Relaxed structures: I4/mcm Ta2Ni(101) on P6/mmm Li3N(11-20)

2 cells of Ta2Ni(101) on 2 of Li3N(11-20), with [010] along [1-100]; the film is strained by +1.4% and −1.6% in the plane and +0.2% along its normal. The learned potential PET-MAD placed the film on the substrate, for up to three pairs of terminations. DFT then relaxed up to 6 Å on each side of the interface, with the rest of the substrate held and the rest of the film rigid, and the same atoms of each slab alone.

The interface (78 Li, 26 N, 14 Ni and 28 Ta atoms), relaxed in r2SCAN+rVV10:
146
Lattice="0 6.2538 0 -7.7063 0 0 0 0 50.4" pbc="T T F"
Li -3.861 6.25 7.527
Li -0.008 6.25 7.527
Li -5.78 1.849 7.579
Li -1.927 1.849 7.579
Li -5.788 4.396 7.577
Li -1.935 4.396 7.577
N -5.791 6.251 7.813
N -1.938 6.251 7.813
N -5.786 3.124 9.278
Li -3.86 3.122 9.309
N -1.932 3.124 9.278
Li -0.006 3.122 9.309
Li -5.798 1.026 9.459
Li -1.945 1.026 9.459
Li -5.78 5.22 9.459
Li -1.927 5.22 9.459
N -5.786 0 11.243
N -1.933 0 11.243
Li -5.775 2.086 11.204
Li -1.922 2.086 11.204
Li -5.788 4.163 11.204
Li -1.935 4.163 11.204
Li -3.858 6.25 11.214
Li -0.005 6.25 11.214
Li -5.78 1.042 12.984
Li -1.927 1.042 12.984
N -5.78 3.127 12.984
Li -3.853 3.127 12.984
N -1.927 3.127 12.984
Li 0 3.127 12.984
Li -5.78 5.212 12.984
Li -1.927 5.212 12.984
N -5.78 0 14.789
Li -3.853 0 14.789
N -1.927 0 14.789
Li 0 0 14.789
Li -5.78 2.085 14.789
Li -1.927 2.085 14.789
Li -5.78 4.169 14.789
Li -1.927 4.169 14.789
Li -5.78 1.042 16.594
Li -1.927 1.042 16.594
N -5.78 3.127 16.594
Li -3.853 3.127 16.594
N -1.927 3.127 16.594
Li 0 3.127 16.594
Li -5.78 5.212 16.594
Li -1.927 5.212 16.594
N -5.78 0 18.399
Li -3.853 0 18.399
N -1.927 0 18.399
Li 0 0 18.399
Li -5.78 2.085 18.399
Li -1.927 2.085 18.399
Li -5.78 4.169 18.399
Li -1.927 4.169 18.399
Li -5.78 1.042 20.205
Li -1.927 1.042 20.205
N -5.78 3.127 20.205
Li -3.853 3.127 20.205
N -1.927 3.127 20.205
Li 0 3.127 20.205
Li -5.78 5.212 20.205
Li -1.927 5.212 20.205
N -5.78 0 22.01
Li -3.853 0 22.01
N -1.927 0 22.01
Li 0 0 22.01
Li -5.78 2.085 22.01
Li -1.927 2.085 22.01
Li -5.78 4.169 22.01
Li -1.927 4.169 22.01
Li -5.78 1.042 23.815
Li -1.927 1.042 23.815
N -5.78 3.127 23.815
Li -3.853 3.127 23.815
N -1.927 3.127 23.815
Li 0 3.127 23.815
Li -5.78 5.212 23.815
Li -1.927 5.212 23.815
Li -3.833 6.231 25.524
Li -7.693 0.042 25.647
N -1.907 0.143 25.567
Li -5.908 2.036 25.609
Li -1.814 2.258 25.555
Li -5.827 4.14 25.575
N -5.767 6.204 25.629
Li -1.841 4.499 26.036
Li -3.849 3.091 26.946
Li -2.044 1.027 27.273
N -5.722 3.037 27.305
Li -5.401 0.932 27.371
N -1.967 3.087 27.456
Li -5.894 5.02 27.478
Li -7.676 2.851 27.621
Li -1.377 4.621 28.614
Li -3.854 4.956 28.834
Li -5.461 2.393 29.088
Li -2.76 2.712 29.146
N -5.34 6.139 29.131
Li -7.145 0.528 29.36
Li -6.328 4.545 29.964
Li -1.802 0.815 30.138
N -0.601 5.249 30.296
Ta -4.673 0.254 30.901
Ta -0.702 3.385 31.234
Ni -2.445 5.23 31.243
Ni -6.243 2.218 31.417
Ta -3.91 3.193 31.853
Ta -7.675 0.051 31.952
Ta -2.353 1.233 33.005
Ta -6.199 4.38 33.086
Ni -3.817 5.346 33.266
Ni -7.677 2.241 33.383
Ta -5.302 1.224 33.659
Ta -1.486 4.362 33.712
Ta -7.661 0.103 34.924
Ta -3.83 3.215 34.891
Ni -5.271 5.374 35.247
Ni -1.446 2.235 35.254
Ta -2.933 0.109 35.581
Ta -6.787 3.222 35.626
Ta -5.262 1.239 36.817
Ta -1.409 4.366 36.817
Ni -2.892 2.229 37.159
Ni -6.745 5.356 37.159
Ta -0.531 1.236 37.506
Ta -4.384 4.363 37.506
Ta -2.883 0.103 38.693
Ta -6.736 3.23 38.693
Ni -4.375 2.236 39.054
Ni -0.522 5.363 39.054
Ta -5.855 0.081 39.392
Ta -2.002 3.208 39.392
Ta -0.484 1.236 40.611
Ta -4.337 4.363 40.611
Ni -5.864 2.222 40.927
Ni -2.011 5.349 40.927
Ta -3.509 1.233 41.283
Ta -7.362 4.359 41.283
Ta -5.852 0.065 42.377
Ta -1.999 3.192 42.377
Ni -7.382 2.147 42.844
Ni -3.528 5.274 42.844
Ta -1.24 0.136 42.99
Ta -5.093 3.262 42.99

The slab of P6/mmm Li3N(11-20) alone (78 Li and 26 N atoms), relaxed in r2SCAN+rVV10:
104
Lattice="0 6.2538 0 -7.7063 0 0 0 0 38.4" pbc="T T F"
Li -5.78 1.849 7.526
Li -1.927 1.849 7.526
Li -5.788 4.396 7.524
Li -1.935 4.396 7.524
Li -3.861 6.25 7.475
Li -0.008 6.25 7.475
N -5.791 6.251 7.76
N -1.938 6.251 7.76
N -5.786 3.124 9.225
N -1.932 3.124 9.225
Li -3.86 3.122 9.256
Li -0.006 3.122 9.256
Li -5.798 1.026 9.406
Li -1.945 1.026 9.406
Li -5.78 5.22 9.406
Li -1.927 5.22 9.406
N -5.786 0 11.19
N -1.933 0 11.19
Li -5.775 2.086 11.151
Li -1.922 2.086 11.151
Li -5.788 4.163 11.151
Li -1.935 4.163 11.151
Li -3.858 6.25 11.162
Li -0.005 6.25 11.162
Li -5.78 1.042 12.931
Li -1.927 1.042 12.931
N -5.78 3.127 12.931
Li -3.853 3.127 12.931
N -1.927 3.127 12.931
Li 0 3.127 12.931
Li -5.78 5.212 12.931
Li -1.927 5.212 12.931
N -5.78 0 14.736
Li -3.853 0 14.736
N -1.927 0 14.736
Li 0 0 14.736
Li -5.78 2.085 14.736
Li -1.927 2.085 14.736
Li -5.78 4.169 14.736
Li -1.927 4.169 14.736
Li -5.78 1.042 16.541
Li -1.927 1.042 16.541
N -5.78 3.127 16.541
Li -3.853 3.127 16.541
N -1.927 3.127 16.541
Li 0 3.127 16.541
Li -5.78 5.212 16.541
Li -1.927 5.212 16.541
N -5.78 0 18.347
Li -3.853 0 18.347
N -1.927 0 18.347
Li 0 0 18.347
Li -5.78 2.085 18.347
Li -1.927 2.085 18.347
Li -5.78 4.169 18.347
Li -1.927 4.169 18.347
Li -5.78 1.042 20.152
Li -1.927 1.042 20.152
N -5.78 3.127 20.152
Li -3.853 3.127 20.152
N -1.927 3.127 20.152
Li 0 3.127 20.152
Li -5.78 5.212 20.152
Li -1.927 5.212 20.152
N -5.78 0 21.957
Li -3.853 0 21.957
N -1.927 0 21.957
Li 0 0 21.957
Li -5.78 2.085 21.957
Li -1.927 2.085 21.957
Li -5.78 4.169 21.957
Li -1.927 4.169 21.957
Li -5.78 1.042 23.763
Li -1.927 1.042 23.763
N -5.78 3.127 23.763
Li -3.853 3.127 23.763
N -1.927 3.127 23.763
Li 0 3.127 23.763
Li -5.78 5.212 23.763
Li -1.927 5.212 23.763
Li -7.704 0.012 25.496
N -5.777 0.048 25.451
Li -3.85 0.014 25.496
N -1.924 0.047 25.451
Li -5.777 2.127 25.563
Li -1.923 2.126 25.562
Li -5.776 4.341 25.828
Li -1.924 4.341 25.827
Li -5.776 0.747 27.281
Li -1.922 0.749 27.281
Li -7.701 2.963 27.342
Li -3.848 2.961 27.342
N -5.774 2.96 27.389
N -1.921 2.959 27.389
Li -5.773 4.648 28.324
Li -1.922 4.648 28.322
Li -7.703 0.102 29.144
Li -3.849 0.105 29.144
Li -5.775 2.037 29.092
Li -1.92 2.037 29.092
N -5.776 0.106 29.226
N -1.922 0.106 29.226
Li -5.779 5.885 30.961
Li -1.926 5.88 30.96

The strained slab of I4/mcm Ta2Ni(101) alone (14 Ni and 28 Ta atoms), relaxed in r2SCAN+rVV10:
42
Lattice="0 6.2538 0 -7.7063 0 0 0 0 25.6" pbc="T T F"
Ta -4.628 0.112 6.926
Ta -0.773 3.243 6.926
Ni -6.199 2.142 7.06
Ni -2.345 5.27 7.06
Ta -0.028 0.065 7.522
Ta -3.882 3.191 7.522
Ta -2.383 1.25 8.656
Ta -6.235 4.376 8.656
Ni -7.705 2.21 8.988
Ni -3.851 5.337 8.989
Ta -5.352 1.23 9.333
Ta -1.499 4.357 9.333
Ta -7.696 0.092 10.547
Ta -3.843 3.219 10.547
Ni -1.464 2.239 10.897
Ni -5.317 5.365 10.897
Ta -2.962 0.109 11.234
Ta -6.816 3.236 11.233
Ta -5.302 1.24 12.458
Ta -1.449 4.367 12.458
Ni -2.932 2.23 12.8
Ni -6.785 5.357 12.8
Ta -0.571 1.237 13.147
Ta -4.424 4.364 13.147
Ta -2.923 0.105 14.334
Ta -6.777 3.231 14.334
Ni -4.415 2.237 14.694
Ni -0.562 5.364 14.694
Ta -5.895 0.082 15.032
Ta -2.042 3.209 15.032
Ta -0.524 1.237 16.252
Ta -4.377 4.364 16.252
Ni -5.904 2.223 16.567
Ni -2.051 5.35 16.567
Ta -3.549 1.234 16.924
Ta -7.402 4.361 16.924
Ta -5.893 0.066 18.018
Ta -2.039 3.193 18.018
Ni -7.422 2.149 18.484
Ni -3.569 5.276 18.484
Ta -1.28 0.137 18.631
Ta -5.133 3.264 18.631

The interface (78 Li, 26 N, 14 Ni and 28 Ta atoms), relaxed in r2SCAN+rVV10:
146
Lattice="0 6.2538 0 -7.7063 0 0 0 0 50.4" pbc="T T F"
Li -3.861 6.25 7.415
Li -0.008 6.25 7.415
Li -5.78 1.849 7.466
Li -1.927 1.849 7.466
Li -5.788 4.396 7.464
Li -1.935 4.396 7.464
N -5.791 6.251 7.7
N -1.938 6.251 7.7
N -5.786 3.124 9.165
Li -3.86 3.122 9.196
N -1.932 3.124 9.165
Li -0.006 3.122 9.196
Li -5.798 1.026 9.346
Li -1.945 1.026 9.346
Li -5.78 5.22 9.346
Li -1.927 5.22 9.346
N -5.786 0 11.131
N -1.933 0 11.131
Li -5.775 2.086 11.091
Li -1.922 2.086 11.091
Li -5.788 4.163 11.091
Li -1.935 4.163 11.091
Li -3.858 6.25 11.102
Li -0.005 6.25 11.102
Li -5.78 1.042 12.871
Li -1.927 1.042 12.871
N -5.78 3.127 12.871
Li -3.853 3.127 12.871
N -1.927 3.127 12.871
Li 0 3.127 12.871
Li -5.78 5.212 12.871
Li -1.927 5.212 12.871
N -5.78 0 14.676
Li -3.853 0 14.676
N -1.927 0 14.676
Li 0 0 14.676
Li -5.78 2.085 14.676
Li -1.927 2.085 14.676
Li -5.78 4.169 14.676
Li -1.927 4.169 14.676
Li -5.78 1.042 16.482
Li -1.927 1.042 16.482
N -5.78 3.127 16.482
Li -3.853 3.127 16.482
N -1.927 3.127 16.482
Li 0 3.127 16.482
Li -5.78 5.212 16.482
Li -1.927 5.212 16.482
N -5.78 0 18.287
Li -3.853 0 18.287
N -1.927 0 18.287
Li 0 0 18.287
Li -5.78 2.085 18.287
Li -1.927 2.085 18.287
Li -5.78 4.169 18.287
Li -1.927 4.169 18.287
Li -5.78 1.042 20.092
Li -1.927 1.042 20.092
N -5.78 3.127 20.092
Li -3.853 3.127 20.092
N -1.927 3.127 20.092
Li 0 3.127 20.092
Li -5.78 5.212 20.092
Li -1.927 5.212 20.092
N -5.78 0 21.898
Li -3.853 0 21.898
N -1.927 0 21.898
Li 0 0 21.898
Li -5.78 2.085 21.898
Li -1.927 2.085 21.898
Li -5.78 4.169 21.898
Li -1.927 4.169 21.898
Li -5.78 1.042 23.703
Li -1.927 1.042 23.703
N -5.78 3.127 23.703
Li -3.853 3.127 23.703
N -1.927 3.127 23.703
Li 0 3.127 23.703
Li -5.78 5.212 23.703
Li -1.927 5.212 23.703
Li -3.875 0.109 25.268
Li -1.809 2.151 25.428
N -1.954 6.252 25.414
Li -0.022 0.002 25.474
Li -5.848 2.201 25.506
Li -2.198 4.17 25.451
N -5.762 0.097 25.554
Li -5.901 4.398 25.895
Li -2.302 1.024 27.04
N -2.166 3.127 27.166
Li -1.827 5.166 27.202
Li -6.016 0.995 27.293
Li -4.064 2.895 27.292
Li -0.239 2.995 27.434
N -5.982 3.07 27.513
Li -4.4 5.644 27.686
Li -6.68 4.788 28.383
N -2.714 0.038 28.639
Li -2.196 2.119 28.836
Li -2.419 4.386 29.169
Li -6.301 1.729 29.344
N -5.598 6.093 29.326
Li -5.022 3.721 29.504
Li -0.992 0.195 29.587
Ta -3.888 0.352 30.138
Ta -0.268 3.459 30.717
Ta -6.429 5.6 31.266
Ta -2.676 2.548 31.595
Ni -0.213 1.339 31.761
Ni -4.029 4.64 31.761
Ta -5.529 2.528 32.109
Ta -1.691 5.553 32.166
Ta -4.051 0.471 33.33
Ta -0.159 3.586 33.428
Ni -5.514 4.597 33.65
Ni -1.651 1.444 33.698
Ta -6.976 0.454 33.992
Ta -3.171 3.581 34.09
Ta -5.511 2.454 35.241
Ta -1.642 5.593 35.242
Ni -3.146 1.447 35.589
Ni -6.98 4.597 35.596
Ta -0.763 2.441 35.947
Ta -4.616 5.568 35.947
Ta -6.959 0.452 37.164
Ta -3.106 3.579 37.164
Ni -4.589 1.442 37.506
Ni -0.736 4.569 37.506
Ta -2.228 0.449 37.853
Ta -6.081 3.576 37.853
Ta -0.719 2.43 39.039
Ta -4.572 5.557 39.039
Ni -6.078 1.454 39.402
Ni -2.225 4.581 39.402
Ta -3.714 2.435 39.724
Ta -7.567 5.562 39.724
Ta -2.26 0.41 41.052
Ta -6.113 3.537 41.052
Ni -7.551 1.439 41.315
Ni -3.698 4.566 41.315
Ta -5.192 0.41 41.549
Ta -1.339 3.537 41.549
Ta -3.769 2.483 42.599
Ta -7.622 5.61 42.599
Ni -1.478 1.552 43.097
Ni -5.331 4.678 43.097

The strained slab of I4/mcm Ta2Ni(101) alone (14 Ni and 28 Ta atoms), relaxed in r2SCAN+rVV10:
42
Lattice="0 6.2538 0 -7.7063 0 0 0 0 25.6" pbc="T T F"
Ta -4.123 0.445 6.548
Ta -0.27 3.572 6.548
Ta -2.649 2.517 7.49
Ta -6.503 5.644 7.49
Ni -0.249 1.454 7.721
Ni -4.102 4.581 7.721
Ta -5.581 2.482 7.976
Ta -1.728 5.609 7.976
Ta -4.077 0.479 9.315
Ta -0.224 3.606 9.315
Ni -1.717 1.45 9.632
Ni -5.57 4.577 9.632
Ta -7.084 0.456 10.02
Ta -3.231 3.583 10.02
Ta -5.57 2.459 11.185
Ta -1.717 5.586 11.185
Ni -3.185 1.462 11.549
Ni -7.038 4.589 11.549
Ta -0.821 2.451 11.898
Ta -4.674 5.578 11.898
Ta -7.017 0.462 13.114
Ta -3.163 3.589 13.114
Ni -4.647 1.452 13.456
Ni -0.794 4.579 13.456
Ta -2.286 0.459 13.803
Ta -6.139 3.586 13.803
Ta -0.777 2.44 14.989
Ta -4.63 5.567 14.989
Ni -6.136 1.464 15.353
Ni -2.282 4.591 15.353
Ta -3.771 2.445 15.675
Ta -7.624 5.572 15.675
Ta -2.317 0.42 17.003
Ta -6.17 3.547 17.003
Ni -7.609 1.449 17.265
Ni -3.755 4.576 17.265
Ta -5.25 0.42 17.499
Ta -1.397 3.547 17.499
Ta -3.826 2.493 18.549
Ta -7.68 5.62 18.549
Ni -1.535 1.562 19.048
Ni -5.388 4.688 19.048

The interface (78 Li, 26 N, 14 Ni and 28 Ta atoms), relaxed in r2SCAN+rVV10:
146
Lattice="0 6.2538 0 -7.7063 0 0 0 0 50.4" pbc="T T F"
Li -3.861 6.25 7.326
Li -0.008 6.25 7.326
Li -5.78 1.849 7.378
Li -1.927 1.849 7.378
Li -5.788 4.396 7.375
Li -1.935 4.396 7.375
N -5.791 6.251 7.611
N -1.938 6.251 7.611
N -5.786 3.124 9.076
Li -3.86 3.122 9.107
N -1.932 3.124 9.076
Li -0.006 3.122 9.107
Li -5.798 1.026 9.257
Li -1.945 1.026 9.257
Li -5.78 5.22 9.257
Li -1.927 5.22 9.257
N -5.786 0 11.042
N -1.933 0 11.042
Li -5.775 2.086 11.002
Li -1.922 2.086 11.002
Li -5.788 4.163 11.002
Li -1.935 4.163 11.002
Li -3.858 6.25 11.013
Li -0.005 6.25 11.013
Li -5.78 1.042 12.782
Li -1.927 1.042 12.782
N -5.78 3.127 12.782
Li -3.853 3.127 12.782
N -1.927 3.127 12.782
Li 0 3.127 12.782
Li -5.78 5.212 12.782
Li -1.927 5.212 12.782
N -5.78 0 14.587
Li -3.853 0 14.587
N -1.927 0 14.587
Li 0 0 14.587
Li -5.78 2.085 14.587
Li -1.927 2.085 14.587
Li -5.78 4.169 14.587
Li -1.927 4.169 14.587
Li -5.78 1.042 16.393
Li -1.927 1.042 16.393
N -5.78 3.127 16.393
Li -3.853 3.127 16.393
N -1.927 3.127 16.393
Li 0 3.127 16.393
Li -5.78 5.212 16.393
Li -1.927 5.212 16.393
N -5.78 0 18.198
Li -3.853 0 18.198
N -1.927 0 18.198
Li 0 0 18.198
Li -5.78 2.085 18.198
Li -1.927 2.085 18.198
Li -5.78 4.169 18.198
Li -1.927 4.169 18.198
Li -5.78 1.042 20.003
Li -1.927 1.042 20.003
N -5.78 3.127 20.003
Li -3.853 3.127 20.003
N -1.927 3.127 20.003
Li 0 3.127 20.003
Li -5.78 5.212 20.003
Li -1.927 5.212 20.003
N -5.78 0 21.809
Li -3.853 0 21.809
N -1.927 0 21.809
Li 0 0 21.809
Li -5.78 2.085 21.809
Li -1.927 2.085 21.809
Li -5.78 4.169 21.809
Li -1.927 4.169 21.809
Li -5.78 1.042 23.614
Li -1.927 1.042 23.614
N -5.78 3.127 23.614
Li -3.853 3.127 23.614
N -1.927 3.127 23.614
Li 0 3.127 23.614
Li -5.78 5.212 23.614
Li -1.927 5.212 23.614
Li -7.608 0.06 25.448
Li -1.817 2.089 25.426
Li -5.818 4.157 25.392
Li -1.819 4.189 25.362
N -5.702 6.25 25.448
Li -3.771 0.026 25.459
N -1.824 0.037 25.509
Li -5.779 2.037 25.47
Li -3.727 3.25 26.868
N -5.626 3.176 27.069
N -1.812 3.246 27.071
Li -1.538 5.136 27.163
Li -5.628 5.221 27.226
Li -1.643 1.307 27.42
Li -7.556 3.163 27.53
Li -5.465 1.273 27.55
Li -3.379 6.042 28.486
Li -2.304 2.904 28.907
Li -5.356 3.594 28.854
N -5.163 6.158 29.149
Li -7.288 6.153 29.318
N -1.865 0.787 29.352
Li -5.816 1.651 30.276
Li -1.817 5.217 30.302
Ni -3.477 0.943 30.496
Ni -7.28 3.879 30.698
Ta -5.099 5.222 30.88
Ta -1.119 1.716 31.011
Ta -3.521 2.99 32.108
Ta -7.422 6.068 32.299
Ni -1.221 3.961 32.43
Ni -5.013 0.891 32.465
Ta -6.516 2.944 32.798
Ta -2.687 6.138 32.801
Ta -5.02 4.966 34.035
Ta -1.162 1.855 34.059
Ni -6.474 0.864 34.416
Ni -2.659 4.004 34.362
Ta -4.135 1.89 34.726
Ta -0.306 4.96 34.752
Ta -6.482 2.989 35.932
Ta -2.642 6.118 35.921
Ni -0.259 0.853 36.293
Ni -4.112 3.98 36.293
Ta -1.75 2.987 36.64
Ta -5.604 6.114 36.64
Ta -4.091 1.847 37.856
Ta -0.237 4.974 37.856
Ni -1.738 0.86 38.19
Ni -5.591 3.987 38.19
Ta -7.074 1.847 38.523
Ta -3.221 4.974 38.523
Ta -1.719 2.993 39.726
Ta -5.572 6.119 39.726
Ni -3.214 0.842 40.105
Ni -7.067 3.968 40.105
Ta -4.702 3.014 40.402
Ta -0.849 6.141 40.402
Ta -7.086 1.889 41.738
Ta -3.233 5.016 41.738
Ni -4.708 0.873 42.004
Ni -0.854 4 42.004
Ta -2.305 1.945 42.231
Ta -6.158 5.072 42.231
Ta -4.728 2.973 43.199
Ta -0.875 6.1 43.199

The strained slab of I4/mcm Ta2Ni(101) alone (14 Ni and 28 Ta atoms), relaxed in r2SCAN+rVV10:
42
Lattice="0 6.2538 0 -7.7063 0 0 0 0 25.6" pbc="T T F"
Ni -3.23 1.133 6.497
Ni -7.083 4.26 6.497
Ta -0.89 2.056 7.048
Ta -4.744 5.183 7.048
Ta -3.294 3.115 8.063
Ta -7.147 6.242 8.063
Ni -4.807 1.066 8.305
Ni -0.954 4.192 8.306
Ta -2.394 0.02 8.583
Ta -6.247 3.147 8.583
Ta -0.908 2.041 9.895
Ta -4.761 5.168 9.895
Ni -6.249 1.048 10.228
Ni -2.396 4.175 10.228
Ta -3.916 2.046 10.607
Ta -0.063 5.173 10.607
Ta -2.4 0.049 11.763
Ta -6.253 3.176 11.763
Ni -0.016 1.04 12.14
Ni -3.869 4.167 12.14
Ta -5.361 0.047 12.487
Ta -1.508 3.174 12.487
Ta -3.848 2.034 13.703
Ta -7.701 5.161 13.703
Ni -1.495 1.047 14.036
Ni -5.348 4.174 14.036
Ta -6.832 2.034 14.369
Ta -2.979 5.161 14.369
Ta -5.329 0.053 15.572
Ta -1.476 3.18 15.572
Ni -2.972 1.029 15.951
Ni -6.825 4.155 15.951
Ta -0.607 0.075 16.249
Ta -4.46 3.201 16.249
Ta -6.844 2.076 17.584
Ta -2.99 5.203 17.584
Ni -4.465 1.06 17.85
Ni -0.612 4.187 17.85
Ta -2.062 2.132 18.078
Ta -5.916 5.259 18.078
Ta -0.632 0.034 19.045
Ta -4.485 3.16 19.045
